Relaxed surfaces of MnCo5Al4 (R-3m)

Miller indices refer to the conventional cell with roughly a = 4.0 Å, c = 24.6 Å. A slab's termination, or an adsorbate's site, needn't be the most stable one. Unless it was free, the lattice is the bulk crystal's, which may come from another functional.

A (11-20) slab with N added as an adsorbate (Al40Co50Mn10N, net moment 0.1 μB), relaxed in RPBE with the first 60 atoms held:
101
Lattice="7.0477 0 0 -2.3492 16.6411 0 0 0 22.418" pbc="T T F"
Al 1.208 1.654 5.821
Al 5.883 3.331 5.816
Al 3.514 4.989 5.816
Al 1.141 6.666 5.821
Al 3.557 9.975 5.821
Al 1.184 11.652 5.816
Al -1.184 13.31 5.816
Al 3.49 14.987 5.821
Mn 3.524 0 5.854
Mn -1.175 8.321 5.854
Co 5.891 0.848 5.953
Co 3.54 2.51 5.974
Co 1.175 4.16 5.964
Co 5.857 5.811 5.974
Co 3.506 7.472 5.953
Co 1.192 9.169 5.953
Co -1.158 10.83 5.974
Co 3.524 12.481 5.964
Co 1.158 14.131 5.974
Co -1.192 15.793 5.953
Mn 0 0 7.893
Co 2.344 0.841 7.924
Al 4.703 1.639 7.931
Co 0.001 2.493 7.934
Al 2.349 3.333 7.926
Co 4.698 4.16 7.938
Al 0.001 4.988 7.926
Co 2.348 5.827 7.934
Al 4.694 6.682 7.931
Co 0.005 7.48 7.924
Mn 2.349 8.321 7.893
Co 4.694 9.161 7.924
Al 0.004 9.959 7.931
Co 2.35 10.814 7.934
Al 4.698 11.653 7.926
Co 0 12.481 7.938
Al 2.35 13.308 7.926
Co 4.697 14.148 7.934
Al -0.004 15.002 7.931
Co 2.354 15.8 7.924
Mn 3.524 0 9.959
Co 5.88 0.849 9.959
Al 1.176 1.626 9.959
Co 3.522 2.504 9.959
Al 5.875 3.328 9.959
Co 1.175 4.16 9.959
Al 3.522 4.993 9.959
Co 5.875 5.816 9.959
Al 1.174 6.694 9.959
Co 3.517 7.472 9.959
Mn -1.175 8.321 9.959
Co 1.181 9.169 9.959
Al 3.525 9.947 9.959
Co -1.176 10.825 9.959
Al 1.176 11.648 9.959
Co 3.524 12.481 9.959
Al -1.176 13.314 9.959
Co 1.176 14.137 9.959
Al 3.523 15.015 9.959
Co -1.181 15.792 9.959
Co 2.365 0.864 12.011
Al 4.706 1.646 12.006
Co -0.023 2.478 12
Al 2.309 3.361 11.962
Co 4.671 4.148 12.011
Al -0.022 4.994 11.984
Co 2.334 5.844 11.977
Al 4.684 6.687 11.992
Co 0 7.485 11.992
Mn 2.346 8.333 12.018
Co 4.694 9.164 11.995
Al 0.008 9.963 11.984
Co 2.356 10.819 11.983
Al 4.708 11.65 11.989
Co 0.011 12.482 11.975
Al 2.361 13.311 11.996
Co 4.717 14.138 11.97
Al 0.026 15.009 11.983
Co 2.383 15.811 12.018
Mn -2.302 16.612 11.994
Co 1.123 4.187 13.94
Co 5.84 5.802 13.944
Co -1.144 10.83 13.943
Co 6.084 0.706 13.996
Co 3.376 2.681 14.008
Co 3.485 7.512 13.958
Co 1.191 9.182 13.96
Co 3.549 12.465 13.95
Co 1.183 14.169 13.951
Co -1.116 15.799 13.952
Mn 3.562 0.043 14.127
Al 1.215 1.678 14.105
Al 5.863 3.316 14.104
Al 3.475 5.083 14.124
Al 1.121 6.687 14.1
Mn 5.87 8.323 14.064
Al 3.565 9.984 14.103
Al 1.197 11.67 14.097
Al -1.158 13.31 14.095
Al 3.54 14.925 14.096
N 4.685 1.63 14.544

A (11-20) slab with N added as an adsorbate (Al40Co50Mn10N, net moment 0.2 μB), relaxed in RPBE with the first 60 atoms held:
101
Lattice="7.0477 0 0 -2.3492 16.6411 0 0 0 22.418" pbc="T T F"
Al 1.208 1.654 5.821
Al 5.883 3.331 5.816
Al 3.514 4.989 5.816
Al 1.141 6.666 5.821
Al 3.557 9.975 5.821
Al 1.184 11.652 5.816
Al -1.184 13.31 5.816
Al 3.49 14.987 5.821
Mn 3.524 0 5.854
Mn -1.175 8.321 5.854
Co 5.891 0.848 5.953
Co 3.54 2.51 5.974
Co 1.175 4.16 5.964
Co 5.857 5.811 5.974
Co 3.506 7.472 5.953
Co 1.192 9.169 5.953
Co -1.158 10.83 5.974
Co 3.524 12.481 5.964
Co 1.158 14.131 5.974
Co -1.192 15.793 5.953
Mn 0 0 7.893
Co 2.344 0.841 7.924
Al 4.703 1.639 7.931
Co 0.001 2.493 7.934
Al 2.349 3.333 7.926
Co 4.698 4.16 7.938
Al 0.001 4.988 7.926
Co 2.348 5.827 7.934
Al 4.694 6.682 7.931
Co 0.005 7.48 7.924
Mn 2.349 8.321 7.893
Co 4.694 9.161 7.924
Al 0.004 9.959 7.931
Co 2.35 10.814 7.934
Al 4.698 11.653 7.926
Co 0 12.481 7.938
Al 2.35 13.308 7.926
Co 4.697 14.148 7.934
Al -0.004 15.002 7.931
Co 2.354 15.8 7.924
Mn 3.524 0 9.959
Co 5.88 0.849 9.959
Al 1.176 1.626 9.959
Co 3.522 2.504 9.959
Al 5.875 3.328 9.959
Co 1.175 4.16 9.959
Al 3.522 4.993 9.959
Co 5.875 5.816 9.959
Al 1.174 6.694 9.959
Co 3.517 7.472 9.959
Mn -1.175 8.321 9.959
Co 1.181 9.169 9.959
Al 3.525 9.947 9.959
Co -1.176 10.825 9.959
Al 1.176 11.648 9.959
Co 3.524 12.481 9.959
Al -1.176 13.314 9.959
Co 1.176 14.137 9.959
Al 3.523 15.015 9.959
Co -1.181 15.792 9.959
Co 2.335 0.834 11.997
Al 4.692 1.633 11.98
Co -0.018 2.491 11.989
Al 2.33 3.321 11.993
Co 4.696 4.167 11.996
Al -0.009 4.992 11.989
Co 2.345 5.826 11.987
Al 4.688 6.677 11.958
Co -0.002 7.488 12.018
Mn 2.362 8.32 12.022
Co 4.715 9.157 12.017
Al 0.018 9.97 11.983
Co 2.361 10.815 11.98
Al 4.707 11.657 11.992
Co 0.006 12.484 11.98
Al 2.354 13.307 11.992
Co 4.697 14.146 11.983
Al -0.008 15 11.987
Co 2.35 15.795 11.993
Mn 4.692 16.635 12.023
Co 3.518 2.457 13.94
Co 1.157 14.119 13.943
Co 5.869 0.841 13.959
Co 1.103 4.15 13.962
Co 5.768 5.84 14.033
Co 3.585 7.402 14.047
Co 1.189 9.16 13.971
Co -1.146 10.817 13.953
Co 3.531 12.48 13.958
Co -1.205 15.782 13.965
Al 1.18 1.639 14.097
Al 5.831 3.311 14.12
Al 3.421 4.877 14.074
Al 1.165 6.65 14.068
Mn -1.119 8.396 14.087
Al 3.557 9.986 14.076
Al 1.196 11.648 14.103
Al -1.181 13.308 14.108
Al 3.483 14.982 14.098
Mn 1.156 16.612 14.066
N 5.089 7.175 15.031

A (11-20) slab with O added as an adsorbate (Al40Co50Mn10O, net moment 0.2 μB), relaxed in RPBE with the first 60 atoms held:
101
Lattice="7.0477 0 0 -2.3492 16.6411 0 0 0 22.418" pbc="T T F"
Al 1.208 1.654 5.821
Al 5.883 3.331 5.816
Al 3.514 4.989 5.816
Al 1.141 6.666 5.821
Al 3.557 9.975 5.821
Al 1.184 11.652 5.816
Al -1.184 13.31 5.816
Al 3.49 14.987 5.821
Mn 3.524 0 5.854
Mn -1.175 8.321 5.854
Co 5.891 0.848 5.953
Co 3.54 2.51 5.974
Co 1.175 4.16 5.964
Co 5.857 5.811 5.974
Co 3.506 7.472 5.953
Co 1.192 9.169 5.953
Co -1.158 10.83 5.974
Co 3.524 12.481 5.964
Co 1.158 14.131 5.974
Co -1.192 15.793 5.953
Mn 0 0 7.893
Co 2.344 0.841 7.924
Al 4.703 1.639 7.931
Co 0.001 2.493 7.934
Al 2.349 3.333 7.926
Co 4.698 4.16 7.938
Al 0.001 4.988 7.926
Co 2.348 5.827 7.934
Al 4.694 6.682 7.931
Co 0.005 7.48 7.924
Mn 2.349 8.321 7.893
Co 4.694 9.161 7.924
Al 0.004 9.959 7.931
Co 2.35 10.814 7.934
Al 4.698 11.653 7.926
Co 0 12.481 7.938
Al 2.35 13.308 7.926
Co 4.697 14.148 7.934
Al -0.004 15.002 7.931
Co 2.354 15.8 7.924
Mn 3.524 0 9.959
Co 5.88 0.849 9.959
Al 1.176 1.626 9.959
Co 3.522 2.504 9.959
Al 5.875 3.328 9.959
Co 1.175 4.16 9.959
Al 3.522 4.993 9.959
Co 5.875 5.816 9.959
Al 1.174 6.694 9.959
Co 3.517 7.472 9.959
Mn -1.175 8.321 9.959
Co 1.181 9.169 9.959
Al 3.525 9.947 9.959
Co -1.176 10.825 9.959
Al 1.176 11.648 9.959
Co 3.524 12.481 9.959
Al -1.176 13.314 9.959
Co 1.176 14.137 9.959
Al 3.523 15.015 9.959
Co -1.181 15.792 9.959
Mn 7.045 -0.001 12.022
Co 2.348 0.837 11.99
Al 4.706 1.636 11.986
Co 0.006 2.489 11.976
Al 2.355 3.325 11.983
Co 4.701 4.168 11.99
Al -0.004 4.983 12.005
Co 2.334 5.828 11.991
Al 4.695 6.675 11.993
Co 0.001 7.473 11.999
Mn 2.341 8.327 12.028
Co 4.693 9.154 11.989
Al -0.002 9.953 11.984
Co 2.348 10.816 11.975
Al 4.699 11.648 11.993
Co -0.005 12.484 11.976
Al 2.349 13.308 11.992
Co 4.696 14.146 11.986
Al -0.004 15 11.982
Co 2.354 15.798 11.993
Co 3.532 2.491 13.941
Co 1.189 4.112 13.944
Co 3.501 7.479 13.947
Co -1.142 10.81 13.938
Co 1.155 14.141 13.945
Co 5.889 0.835 13.965
Co 5.839 5.777 13.984
Co 1.215 9.229 13.966
Co 3.527 12.483 13.957
Co -1.192 15.778 13.957
Al 1.206 1.624 14.093
Al 5.873 3.307 14.079
Al 3.506 4.971 14.083
Al 1.193 6.653 14.142
Mn 5.857 8.324 14.098
Al 3.579 9.984 14.082
Al 1.183 11.68 14.095
Al -1.185 13.301 14.101
Al 3.491 14.983 14.102
Mn 1.172 16.635 14.065
O -0.314 7.021 15.154
